Relaxed structures: R-3m RbLaS2(0001) on R-3 MnTiO3(0001)

4 cells of RbLaS2(0001) on 3 of MnTiO3(0001), with [2-1-10] along [10-10]; the film is strained by +3.1% and +3.1% in the plane and −2.6% along its normal. The learned potential PET-MAD placed the film on the substrate, for up to three pairs of terminations. DFT then relaxed up to 6 Å on each side of the interface, with the rest of the substrate held and the rest of the film rigid, and the same atoms of each slab alone.

The interface (12 La, 24 Mn, 72 O, 12 Rb, 24 S and 24 Ti atoms), relaxed in r2SCAN+rVV10:
168
Lattice="0 8.8559 0 -7.6695 -4.428 0 0 0 53.76" pbc="T T F"
Mn -5.116 -0.001 6.894
Mn -0.003 -0.001 6.894
Mn -2.56 4.427 6.894
O -6.019 -1.655 7.172
O -3.23 0.045 7.17
O -6.096 1.609 7.17
O -0.983 1.609 7.17
O -3.463 2.773 7.172
O -5.787 4.473 7.17
O -0.673 4.473 7.17
O -3.54 6.037 7.17
O -0.906 7.2 7.172
Ti -2.56 -1.476 7.97
Ti -5.116 2.952 7.97
Ti -0.003 2.952 7.97
Ti -5.116 -2.952 8.488
Ti -2.559 1.476 8.488
Ti -0.003 5.904 8.488
O -6.808 -2.814 9.34
O -4.146 -1.554 9.34
O -6.943 -0.06 9.339
O -1.83 -0.06 9.339
O -4.251 1.614 9.34
O -6.702 2.873 9.34
O -1.589 2.873 9.34
O -4.387 4.368 9.339
O -1.695 6.042 9.34
Mn -5.113 0.001 10.272
Mn 0 0.001 10.272
Mn -2.557 4.429 10.272
Mn -2.557 -1.475 10.843
Mn -5.113 2.953 10.843
Mn 0 2.953 10.843
O -5.793 -1.405 11.741
O -3.556 0.113 11.741
O -5.99 1.292 11.741
O -0.877 1.292 11.741
O -3.237 3.023 11.741
O -6.112 4.542 11.741
O -0.999 4.541 11.741
O -3.433 5.72 11.741
O -0.68 7.45 11.741
Ti -5.113 -2.952 12.574
Ti -2.557 1.476 12.574
Ti 0 5.904 12.574
Ti -5.113 0 13.123
Ti 0 0 13.123
Ti -2.557 4.428 13.123
O -6.67 -3.066 13.955
O -4.433 -1.547 13.955
O -6.792 0.184 13.955
O -1.679 0.184 13.955
O -4.114 1.362 13.955
O -6.989 2.881 13.955
O -1.876 2.882 13.955
O -4.236 4.612 13.955
O -1.557 5.79 13.955
Mn -2.557 -1.476 14.855
Mn -5.113 2.952 14.855
Mn 0 2.952 14.855
Mn -5.113 -2.952 15.556
Mn -2.557 1.476 15.556
Mn 0 5.904 15.556
O -6.112 -1.363 16.456
O -3.433 -0.184 16.456
O -5.793 1.546 16.456
O -0.68 1.547 16.456
O -3.556 3.066 16.456
O -5.99 4.244 16.456
O -0.877 4.244 16.456
O -3.237 5.974 16.456
O -0.999 7.493 16.456
Ti -5.113 0 17.288
Ti 0 0 17.288
Ti -2.557 4.428 17.288
Ti -2.557 -1.476 17.837
Ti -5.113 2.952 17.837
Ti 0 2.952 17.837
O -6.989 -3.023 18.67
O -4.236 -1.292 18.67
O -6.67 -0.114 18.67
O -1.557 -0.114 18.67
O -4.433 1.405 18.67
O -6.792 3.136 18.67
O -1.679 3.136 18.67
O -4.114 4.314 18.67
O -1.876 5.834 18.67
Mn -2.539 1.48 19.598
Mn -5.096 5.891 19.605
Mn -0.003 5.895 19.583
Mn -5.094 -0.001 20.137
Mn -7.629 4.423 20.303
Mn -2.519 4.403 20.298
O -5.99 1.525 21.243
O -0.946 1.598 21.193
O -3.396 2.744 21.177
O -5.741 4.466 21.216
O -0.631 4.464 21.17
O -3.501 6.004 21.171
O -0.837 7.165 21.18
O -5.922 -1.58 21.253
O -3.271 0 21.255
Ti -7.649 -1.477 22.144
Ti -5.024 2.937 22.128
Ti -2.498 7.313 22.093
Ti -2.441 1.485 22.582
Ti -5.028 5.824 22.588
Ti -0.014 5.877 22.552
Mn -5.046 -0.064 22.779
O -1.69 -0.046 23.348
O -6.699 -2.81 23.374
O -4.042 -1.659 23.398
O -6.959 -0.051 23.37
O -4.12 1.611 23.377
O -6.659 2.773 23.402
O -1.559 2.868 23.404
O -4.324 4.34 23.406
O -1.648 5.973 23.399
Mn -7.481 4.415 24.084
Mn -2.536 4.343 24.421
Rb -2.439 -1.301 25.608
Rb -5.701 1.061 25.579
S -2.841 4.765 26.872
S -7.093 3.244 27.264
S -6.839 -1.331 27.508
S -3.166 0.894 27.604
La -4.385 3.164 28.743
La -0.579 5.273 28.743
La -0.552 0.945 28.817
La -4.48 -1.204 29.022
S -5.716 0.961 30.309
S -1.876 3.178 30.293
S -5.632 5.301 30.315
S -1.829 7.468 30.267
Rb -6.954 -1.308 32.538
Rb -3.119 0.906 32.538
Rb -6.954 3.12 32.538
Rb -3.119 5.334 32.538
S -4.398 -1.308 34.774
S -0.563 0.906 34.774
S -4.398 3.12 34.774
S -0.563 5.334 34.774
La -5.675 0.907 36.242
La -1.84 3.121 36.242
La -5.675 5.335 36.242
La -1.84 7.549 36.242
S -6.954 -1.307 37.713
S -3.119 0.907 37.713
S -6.954 3.121 37.713
S -3.119 5.335 37.713
Rb -4.398 -1.308 39.949
Rb -0.563 0.906 39.949
Rb -4.398 3.12 39.949
Rb -0.563 5.334 39.949
S -5.692 0.878 42.144
S -1.858 7.52 42.144
S -1.824 3.149 42.154
S -5.659 5.363 42.154
La -3.105 0.928 43.563
La -6.94 3.142 43.563
La -6.964 -1.333 43.667
La -3.129 5.309 43.667
S -0.58 0.88 45.032
S -4.415 3.093 45.032
S -4.372 -1.266 45.112
S -0.537 5.376 45.112
Rb -5.648 0.945 47.007
Rb -1.813 7.587 47.007

The strained slab of R-3m RbLaS2(0001) alone (12 La, 12 Rb and 24 S atoms), relaxed in r2SCAN+rVV10:
48
Lattice="0 8.8559 0 -7.6695 -4.428 0 0 0 34.56" pbc="T T F"
Rb -5.533 0.763 6.507
Rb -1.699 7.405 6.507
S -2.973 0.771 8.369
S -6.808 2.986 8.369
S -6.759 -1.357 8.476
S -2.925 5.285 8.476
La -0.374 0.846 9.821
La -4.209 3.059 9.822
La -4.236 -1.416 9.941
La -0.402 5.226 9.941
S -1.688 2.998 11.331
S -5.523 5.212 11.331
S -5.481 0.857 11.353
S -1.647 7.498 11.353
Rb -6.783 -1.394 13.573
Rb -2.948 0.82 13.573
Rb -6.783 3.034 13.573
Rb -2.948 5.248 13.573
S -4.226 -1.394 15.81
S -0.392 0.82 15.81
S -4.226 3.034 15.81
S -0.392 5.248 15.81
La -5.504 0.821 17.277
La -1.669 3.035 17.277
La -5.504 5.249 17.277
La -1.669 7.463 17.277
S -6.782 -1.394 18.748
S -2.948 0.82 18.748
S -6.782 3.034 18.748
S -2.948 5.248 18.748
Rb -4.227 -1.394 20.984
Rb -0.392 0.82 20.984
Rb -4.227 3.034 20.984
Rb -0.392 5.248 20.984
S -5.521 0.792 23.179
S -1.653 3.062 23.189
S -5.488 5.276 23.189
S -1.686 7.434 23.179
La -2.934 0.842 24.598
La -6.769 3.056 24.598
La -6.793 -1.42 24.702
La -2.958 5.223 24.702
S -4.201 -1.352 26.147
S -0.408 0.793 26.068
S -4.243 3.007 26.068
S -0.366 5.29 26.147
Rb -5.477 0.859 28.042
Rb -1.642 7.501 28.042
